Relaxed structures from a DFT study of F on O's site in amorphous In-Ga-Zn oxide (In:Ga:Zn = 5:1:6)

They can include metastable forms and reference structures, such as a clean host or a free molecule. Learned potentials proposed many of the starting structures, and made any amorphous part.

A periodic cell (FGa6In30O89Zn36, charge +1), relaxed in r2SCAN:
162
Lattice="12.7801 0 0 0 12.7801 0 0 0 12.7801" pbc="T T T"
Zn 1.544 3.009 0.005
O 2.237 10.279 0.08
Zn 11.756 1.464 0.241
Zn 1.939 5.975 0.196
Zn 8.23 6.928 0.179
Zn 9.784 3.93 0.344
O 12.14 9.935 0.329
O 7.246 0.011 0.488
O 4.2 12.736 0.64
In 11.69 6.238 0.725
O 5.579 9.553 0.654
Zn 4.515 7.968 0.847
O 10.767 12.623 0.96
O 5.437 2.749 1.187
In 8.85 1.003 1.254
O 0.345 2.29 1.254
Zn 6.894 4.01 1.315
In 5.705 11.598 1.407
O 0.771 5.504 1.659
O 8.556 2.986 1.753
O 8.146 7.846 1.804
In 8.597 9.812 1.766
O 10.864 4.572 1.974
Zn 2.494 10.075 2.111
O 1.298 8.553 2.196
O 11.262 7.492 2.345
In 12.13 9.362 2.382
Zn 1.154 1.197 2.738
Zn 12.637 3.973 2.715
O 6.671 5.261 2.747
O 4.374 7.588 2.739
Ga 5.061 1.969 2.793
O 10.287 10.347 2.817
O 4.2 10.62 2.761
O 7.049 10.678 2.855
O 1.833 11.858 2.983
Zn 10.742 12.275 2.997
O 3.183 1.519 3.091
O 5.715 0.276 3.242
Zn 7.811 6.712 3.242
O 9.058 0.421 3.326
In 1.524 6.652 3.349
In 9.405 3.91 3.427
O 2.942 5.131 3.427
In 5.591 9.155 3.399
O 12.353 0.252 3.631
In 4.905 5.744 3.664
In 3.748 12.334 3.893
O 0.799 2.816 3.981
Ga 11.035 6.683 3.97
Zn 7.426 12.237 4.091
O 5.021 3.193 4.158
O 9.359 5.908 4.205
O 12.465 5.562 4.286
O 12.396 10.146 4.321
In 2.832 3.288 4.361
O 6.765 7.733 4.505
Ga 0.708 11.634 4.472
O 7.952 3.053 4.655
O 10.804 3.011 4.781
Zn 10.424 9.812 4.849
Zn 12.381 1.583 5.141
O 1.833 7.563 5.2
O 11.096 7.999 5.247
O 8.572 10.427 5.239
In 9.238 1.586 5.346
O 5.097 9.793 5.368
O 1.932 10.371 5.608
O 5.007 5.334 5.701
Zn 0.468 8.918 5.652
Zn 3.324 8.939 5.668
In 6.364 3.722 5.77
O 3.888 12.476 5.95
O 7.76 0.117 5.958
In 7.209 9.047 6.014
O 0.601 12.66 6.032
In 12.013 4.497 6.089
Zn 8.796 6.148 6.06
O 10.526 0.111 6.207
O 2.96 2.661 6.267
Ga 9.219 11.578 6.561
O 12.412 2.548 6.927
O 10.754 10.254 6.904
Zn 5.072 11.16 6.894
O 7.497 5.086 6.969
O 1.088 4.86 7.092
O 10.478 5.59 7.091
O 8.65 7.856 7.081
Zn 11.934 11.822 7.115
In 4.258 1.382 7.214
Zn 5.323 6.3 7.204
O 3.739 7.681 7.15
In 2.123 11.736 7.253
O 9.053 2.296 7.448
In 1.877 6.733 7.367
In 10.795 8.018 7.368
O 5.994 2.534 7.543
O 0.241 8.231 7.531
O 6.31 9.797 7.718
In 1.575 2.85 7.783
In 7.462 0.946 8.018
Zn 10.915 2.092 8.023
O 3.5 10.452 8.241
O 5.578 12.683 8.165
O 2.475 0.778 8.277
In 8.926 4.307 8.287
O 8.615 11.781 8.29
Zn 4.77 8.78 8.399
O 0.402 11.382 8.666
O 5.89 6.985 8.845
Zn 7.764 7.561 8.829
F 11.222 0.46 9.107
O 3.417 3.081 9.11
Zn 12.639 9.523 9.065
Zn 7.256 10.694 9.109
O 10.559 3.389 9.519
O 2.678 6.393 9.528
O 10.977 8.394 9.51
Zn 5.553 3.056 9.592
O 12.49 5.818 9.629
O 8.773 6.035 9.648
O 0.659 2.193 9.77
Zn 0.329 0.167 9.886
O 7.603 3.509 9.873
Zn 9.639 12.237 9.882
O 8.013 9.09 9.998
Zn 4.825 12.452 9.954
O 8.329 0.833 10.107
Zn 2.7 1.545 10.133
Zn 3.035 4.548 10.247
In 2.917 10.126 10.25
In 10.673 6.368 10.421
Zn 1.047 6.965 10.412
O 4.611 8.956 10.432
In 12.451 3.909 10.471
O 1.149 9.07 10.533
O 3.001 12.142 10.62
Zn 9.175 2.491 10.653
O 5.065 4.756 10.655
In 4.564 6.857 10.654
O 6.283 11.328 10.684
O 5.419 1.429 10.775
In 7.135 5.271 10.891
O 10.73 11.101 10.909
In 9.784 9.233 11.132
Zn 7.002 0.27 11.402
O 1.592 4.489 11.61
In 6.542 9.381 11.602
O 6.55 7.173 11.764
O 0.209 12.723 11.922
O 11.209 4.832 11.956
O 2.708 1.713 12.072
O 10.081 7.386 12.188
O 0.451 7.279 12.326
O 10.024 2.071 12.378
O 3.475 6.934 12.473
Ga 0.896 9.065 12.456
O 8.444 9.999 12.535
Ga 11.592 11.571 12.454
Zn 4.674 1.689 12.568
In 2.341 12.418 12.602
O 8.079 4.955 12.738

A periodic cell (FGa6In30O89Zn36, charge +1), relaxed in HSE06:
162
Lattice="12.7801 0 0 0 12.7801 0 0 0 12.7801" pbc="T T T"
O 2.206 10.284 0.132
Zn 1.964 5.977 0.204
Zn 8.247 6.935 0.164
Zn 11.747 1.455 0.254
O 12.141 9.939 0.342
Zn 9.786 3.942 0.356
O 7.246 0.016 0.488
O 5.579 9.565 0.624
O 4.199 12.709 0.629
In 11.722 6.228 0.728
Zn 4.552 7.959 0.859
O 10.754 12.625 0.946
O 0.351 2.282 1.242
O 5.439 2.739 1.192
In 8.836 1.016 1.253
Zn 6.896 4.013 1.329
In 5.703 11.587 1.401
O 0.788 5.513 1.672
O 8.56 2.992 1.771
O 8.209 7.818 1.807
In 8.581 9.789 1.768
O 10.876 4.568 1.979
Zn 2.474 10.078 2.145
O 11.286 7.469 2.344
O 1.289 8.548 2.287
In 12.121 9.343 2.384
Zn 1.147 1.193 2.741
Zn 12.654 3.969 2.705
O 6.629 5.28 2.735
Ga 5.064 1.97 2.799
O 4.408 7.6 2.751
O 10.278 10.332 2.796
O 4.202 10.627 2.766
O 7.042 10.67 2.845
O 1.839 11.869 3.019
Zn 10.733 12.267 2.977
O 3.19 1.524 3.088
O 5.71 0.275 3.234
Zn 7.79 6.709 3.243
O 9.058 0.43 3.31
In 9.429 3.899 3.434
In 1.498 6.644 3.384
In 5.576 9.178 3.438
O 2.93 5.139 3.474
O 12.344 0.243 3.626
In 4.885 5.752 3.661
In 3.75 12.345 3.881
O 0.813 2.812 3.976
Ga 11.021 6.673 3.967
Zn 7.43 12.259 4.068
O 5.022 3.171 4.178
O 9.352 5.894 4.198
O 12.451 5.56 4.304
O 12.379 10.152 4.31
In 2.84 3.275 4.361
O 6.796 7.787 4.498
Ga 0.693 11.634 4.476
O 7.969 3.061 4.661
O 10.804 3.002 4.79
Zn 10.417 9.809 4.839
Zn 12.382 1.591 5.134
O 1.807 7.553 5.228
O 11.076 7.991 5.244
O 8.575 10.433 5.249
In 9.238 1.594 5.357
O 5.07 9.781 5.386
Zn 0.447 8.921 5.649
O 1.896 10.374 5.631
O 5.063 5.348 5.676
Zn 3.292 8.95 5.704
In 6.381 3.724 5.767
O 7.769 0.13 5.949
O 3.875 12.488 5.932
In 7.235 9.05 6.022
O 0.596 12.668 6.027
In 12.016 4.503 6.104
Zn 8.817 6.13 6.069
O 10.521 0.118 6.204
O 2.961 2.675 6.271
Ga 9.22 11.591 6.553
O 12.423 2.566 6.93
O 10.753 10.257 6.899
Zn 5.061 11.16 6.884
O 7.524 5.057 6.971
O 1.078 4.871 7.118
O 10.486 5.573 7.098
O 8.655 7.848 7.084
Zn 11.933 11.826 7.104
In 4.258 1.382 7.192
Zn 5.279 6.304 7.2
O 3.711 7.663 7.164
In 2.116 11.76 7.242
In 1.848 6.742 7.371
In 10.784 8.039 7.363
O 9.055 2.289 7.46
O 5.99 2.523 7.526
O 0.221 8.227 7.535
O 6.316 9.792 7.699
In 1.583 2.865 7.782
In 7.46 0.944 8.006
Zn 10.924 2.106 8.027
O 5.578 12.688 8.144
O 3.485 10.441 8.19
O 2.494 0.787 8.272
In 8.925 4.297 8.3
O 8.612 11.784 8.278
Zn 4.789 8.765 8.383
O 0.403 11.392 8.657
O 5.883 6.987 8.832
Zn 7.764 7.545 8.835
F 11.22 0.471 9.117
O 3.402 3.108 9.107
Zn 12.627 9.529 9.056
Zn 7.259 10.685 9.091
O 10.564 3.396 9.526
O 2.679 6.413 9.545
O 10.96 8.398 9.498
Zn 5.556 3.058 9.593
O 12.485 5.831 9.655
O 8.778 6.023 9.658
O 0.656 2.215 9.766
Zn 0.321 0.171 9.893
O 7.604 3.514 9.878
Zn 9.64 12.236 9.866
Zn 4.836 12.45 9.941
O 8.01 9.089 9.993
O 8.324 0.83 10.097
Zn 2.704 1.572 10.121
In 2.914 10.107 10.174
Zn 3.039 4.571 10.253
In 10.668 6.374 10.421
Zn 1.052 6.967 10.434
O 4.598 8.953 10.411
In 12.451 3.925 10.471
O 1.148 9.093 10.528
O 5.08 4.771 10.643
O 3.012 12.094 10.597
Zn 9.177 2.482 10.65
In 4.578 6.863 10.656
O 6.291 11.321 10.668
O 5.41 1.423 10.771
In 7.14 5.265 10.899
O 10.703 11.095 10.925
In 9.769 9.229 11.127
Zn 7.001 0.259 11.395
O 1.594 4.481 11.624
In 6.543 9.386 11.589
O 6.566 7.179 11.74
O 0.209 12.701 11.916
O 11.223 4.846 11.962
O 2.709 1.673 12.057
O 10.1 7.396 12.169
O 0.483 7.299 12.348
O 10.012 2.084 12.393
Ga 0.886 9.094 12.437
O 3.526 6.902 12.487
O 8.435 9.962 12.542
Ga 11.586 11.565 12.454
Zn 4.677 1.667 12.577
In 2.364 12.381 12.562
O 8.077 4.956 12.735
Zn 1.564 2.979 12.774

A periodic cell (FGa6In30O89Zn36, charge -1), relaxed in r2SCAN:
162
Lattice="12.7801 0 0 0 12.7801 0 0 0 12.7801" pbc="T T T"
O 8.004 4.998 0.009
Zn 1.966 5.849 0.159
Zn 8.23 6.976 0.201
O 2.353 10.1 0.168
Zn 9.736 4 0.314
O 12.152 9.85 0.314
O 7.336 12.695 0.595
In 11.713 6.234 0.68
O 5.551 9.603 0.651
Zn 4.373 8.107 0.836
O 4.197 12.746 0.81
O 10.893 12.707 0.865
In 8.869 1.067 1.28
O 0.299 2.306 1.257
O 5.394 2.733 1.356
Zn 6.836 4.026 1.404
In 5.711 11.598 1.491
O 0.777 5.516 1.65
O 8.506 3.038 1.781
In 8.603 9.808 1.79
O 10.857 4.59 1.924
O 8.061 7.855 1.854
Zn 2.464 10.025 2.212
O 11.168 7.531 2.254
O 1.262 8.513 2.297
In 12.126 9.356 2.377
Zn 12.678 3.916 2.556
Zn 1.143 1.26 2.711
O 4.335 7.64 2.735
O 10.309 10.409 2.781
O 4.176 10.612 2.835
Ga 4.973 1.924 2.938
O 6.544 5.236 2.872
O 7.051 10.65 2.891
Zn 10.797 12.34 2.891
O 1.819 11.818 2.993
O 9.085 0.423 3.319
O 3.109 1.477 3.258
Zn 7.692 6.706 3.271
O 5.672 0.233 3.356
In 9.431 3.94 3.401
In 1.456 6.629 3.398
In 5.57 9.168 3.442
O 2.882 5.114 3.547
O 12.366 0.294 3.63
In 4.792 5.842 3.74
Ga 10.951 6.742 3.886
O 0.759 2.881 4.007
In 3.694 12.28 4.04
Zn 7.433 12.226 4.11
O 12.396 5.662 4.218
O 9.296 5.931 4.157
O 12.398 10.159 4.333
O 4.916 3.059 4.372
Ga 0.68 11.681 4.474
O 7.96 3.064 4.603
In 2.753 3.29 4.554
O 6.684 7.741 4.586
O 10.787 3.038 4.744
Zn 10.417 9.868 4.82
Zn 12.397 1.621 5.159
O 1.89 7.653 5.19
O 10.948 8.028 5.185
O 8.548 10.467 5.21
In 9.24 1.604 5.315
O 5.118 9.948 5.398
O 1.975 10.496 5.61
In 6.404 3.771 5.713
O 4.951 5.325 5.747
Zn 0.54 9.012 5.653
Zn 3.349 9.065 5.737
O 7.769 0.128 5.958
In 11.976 4.553 5.985
Zn 8.794 6.236 6.025
In 7.178 9.129 6.037
O 0.557 12.704 6.04
O 3.809 12.627 6.123
O 10.525 0.141 6.199
O 2.745 2.62 6.483
Ga 9.229 11.603 6.537
O 1.104 4.976 6.804
O 12.336 2.636 6.895
O 7.489 5.167 6.93
O 10.721 10.275 6.861
O 10.457 5.652 7.039
Zn 5.024 11.271 7.007
O 3.785 7.746 7.148
O 8.621 7.923 7.077
Zn 5.368 6.297 7.224
Zn 11.91 11.836 7.165
In 4.292 1.598 7.322
In 1.904 6.781 7.295
In 10.795 8.043 7.323
In 2.046 11.883 7.331
O 9.034 2.337 7.4
O 6.125 2.552 7.418
O 0.23 8.246 7.46
O 6.302 9.888 7.759
In 7.479 0.967 7.992
Zn 10.873 2.125 7.991
In 1.371 3.096 7.965
In 8.902 4.346 8.243
O 3.454 10.509 8.182
O 5.538 0.03 8.256
O 8.655 11.81 8.279
Zn 4.827 8.782 8.42
O 0.36 11.271 8.64
O 1.784 0.85 8.673
Zn 7.787 7.558 8.825
O 5.911 6.983 8.869
F 11.305 0.473 9.018
Zn 12.655 9.457 9.069
Zn 7.384 10.662 9.127
O 3.832 2.729 9.206
O 2.728 6.293 9.449
O 10.504 3.453 9.451
O 10.969 8.406 9.483
O 12.489 5.881 9.568
O 8.769 6.037 9.644
Zn 5.701 2.963 9.839
O 7.596 3.551 9.883
Zn 9.72 12.287 9.855
Zn 0.384 0.193 9.979
O 8.051 9.057 10.014
O 8.383 0.859 10.081
Zn 3.086 4.367 10.109
Zn 5.052 12.466 10.101
Zn 2.873 1.338 10.199
In 2.911 10.13 10.167
In 12.51 3.897 10.317
In 10.683 6.362 10.406
Zn 1.124 6.867 10.408
O 4.612 8.957 10.412
O 1.211 9.011 10.511
Zn 9.192 2.542 10.627
O 5.053 4.766 10.706
In 4.517 6.84 10.671
O 6.475 11.311 10.725
O 3.267 12.066 10.697
In 7.126 5.324 10.904
O 10.714 11.136 10.949
O 5.633 1.374 11.043
O 12.725 1.967 11.124
In 9.824 9.244 11.143
Zn 7.218 0.228 11.509
O 1.717 4.446 11.558
In 6.553 9.365 11.62
O 6.539 7.198 11.772
O 0.521 12.187 11.817
O 11.212 4.843 11.901
O 2.779 1.602 12.088
O 10.06 7.382 12.171
O 0.479 7.239 12.294
O 9.828 2.127 12.407
Ga 0.945 9.021 12.43
Zn 1.366 2.793 12.507
O 3.432 6.972 12.476
Ga 11.706 11.541 12.454
O 8.454 9.917 12.563
Zn 4.674 1.681 12.711
In 2.451 12.264 12.657
Zn 11.705 1.614 12.771

A periodic cell (FGa6In30O89Zn36, charge -1), relaxed in HSE06:
162
Lattice="12.7801 0 0 0 12.7801 0 0 0 12.7801" pbc="T T T"
Zn 1.999 5.844 0.18
Zn 8.253 6.982 0.187
O 2.326 10.111 0.21
Zn 9.742 4.012 0.32
O 12.163 9.861 0.325
O 5.555 9.612 0.628
O 7.332 12.694 0.606
In 11.748 6.22 0.681
O 4.177 12.71 0.815
O 10.892 12.707 0.844
Zn 4.439 8.071 0.862
In 8.848 1.084 1.28
O 0.309 2.298 1.258
O 5.395 2.725 1.35
Zn 6.838 4.029 1.396
In 5.7 11.584 1.493
O 0.791 5.521 1.666
O 8.507 3.048 1.792
O 8.123 7.844 1.848
In 8.581 9.806 1.784
O 10.866 4.586 1.928
O 11.198 7.509 2.248
Zn 2.452 10.037 2.238
O 1.253 8.518 2.365
In 12.115 9.342 2.373
Zn 12.693 3.902 2.539
Zn 1.138 1.253 2.722
O 6.525 5.273 2.824
O 4.385 7.633 2.758
O 10.296 10.395 2.757
Ga 4.973 1.942 2.94
O 4.18 10.616 2.856
O 7.038 10.648 2.886
Zn 10.789 12.335 2.862
O 1.834 11.836 3.036
O 9.086 0.437 3.299
O 3.121 1.49 3.27
Zn 7.678 6.723 3.267
O 5.665 0.251 3.357
In 9.44 3.94 3.401
In 1.428 6.627 3.427
In 5.556 9.183 3.492
O 12.356 0.281 3.625
O 2.855 5.122 3.584
In 4.775 5.794 3.708
Ga 10.935 6.738 3.879
O 0.766 2.872 4.006
In 3.701 12.302 4.037
O 9.287 5.924 4.148
Zn 7.439 12.248 4.088
O 12.379 5.67 4.233
O 4.912 3.125 4.33
O 12.383 10.165 4.314
Ga 0.667 11.68 4.48
O 7.964 3.076 4.6
In 2.748 3.281 4.559
O 6.741 7.805 4.584
O 10.775 3.041 4.745
Zn 10.406 9.867 4.808
Zn 12.383 1.623 5.15
O 1.869 7.652 5.209
O 10.928 8.026 5.177
O 8.548 10.485 5.214
In 9.233 1.62 5.322
O 5.096 9.933 5.427
Zn 0.517 9.013 5.643
O 1.936 10.49 5.635
In 6.41 3.775 5.707
O 5.017 5.361 5.711
Zn 3.321 9.073 5.776
O 7.781 0.141 5.946
In 11.966 4.564 5.989
Zn 8.803 6.223 6.03
O 0.551 12.707 6.035
In 7.209 9.144 6.051
O 3.793 12.641 6.118
O 10.522 0.16 6.195
O 2.763 2.667 6.504
Ga 9.233 11.623 6.527
O 1.083 4.999 6.797
O 10.715 10.281 6.848
O 12.331 2.655 6.881
O 7.518 5.135 6.933
O 10.466 5.657 7.04
Zn 5.01 11.275 7.007
O 8.625 7.918 7.082
Zn 11.91 11.833 7.148
Zn 5.319 6.314 7.219
O 3.749 7.73 7.173
In 4.279 1.603 7.34
O 6.12 2.513 7.349
In 1.867 6.79 7.291
In 10.785 8.049 7.314
In 2.036 11.885 7.322
O 9.03 2.331 7.41
O 0.208 8.24 7.459
O 6.305 9.884 7.749
In 7.472 0.966 7.975
Zn 10.878 2.136 7.988
In 1.353 3.128 7.962
O 3.441 10.498 8.15
O 5.534 0.034 8.254
In 8.899 4.335 8.256
O 8.649 11.815 8.264
Zn 4.843 8.768 8.415
O 0.354 11.263 8.623
O 1.813 0.82 8.666
Zn 7.789 7.542 8.828
O 5.905 6.982 8.858
F 11.308 0.484 9.023
Zn 12.645 9.451 9.066
Zn 7.387 10.657 9.115
O 3.866 2.726 9.22
O 10.502 3.457 9.452
O 2.735 6.296 9.471
O 10.951 8.406 9.467
O 12.486 5.892 9.6
O 8.775 6.026 9.651
Zn 9.726 12.288 9.834
Zn 5.701 2.957 9.913
O 7.59 3.552 9.891
Zn 0.393 0.185 9.965
O 8.047 9.055 10.007
O 8.378 0.85 10.076
Zn 3.086 4.371 10.117
In 2.911 10.112 10.117
Zn 5.062 12.454 10.101
Zn 2.876 1.346 10.187
In 12.529 3.893 10.294
In 10.683 6.359 10.41
Zn 1.135 6.851 10.438
O 4.599 8.947 10.4
O 1.215 9.027 10.514
Zn 9.191 2.53 10.622
O 5.072 4.779 10.72
In 4.524 6.839 10.678
O 6.483 11.296 10.716
O 3.276 12.025 10.678
In 7.135 5.327 10.906
O 10.691 11.126 10.957
O 5.631 1.347 11.069
O 12.713 1.977 11.138
In 9.81 9.239 11.13
Zn 7.222 0.204 11.511
O 1.735 4.442 11.584
In 6.557 9.364 11.612
O 6.553 7.205 11.756
O 0.52 12.174 11.801
O 11.224 4.857 11.908
O 2.774 1.564 12.078
O 10.079 7.396 12.148
O 0.515 7.252 12.321
O 9.81 2.137 12.42
Ga 0.944 9.041 12.423
Ga 11.705 11.537 12.443
Zn 1.363 2.766 12.487
O 3.486 6.944 12.501
O 8.449 9.893 12.561
In 2.461 12.233 12.615
Zn 4.661 1.646 12.732
Zn 11.694 1.621 12.779
O 8.012 5.003 12.775
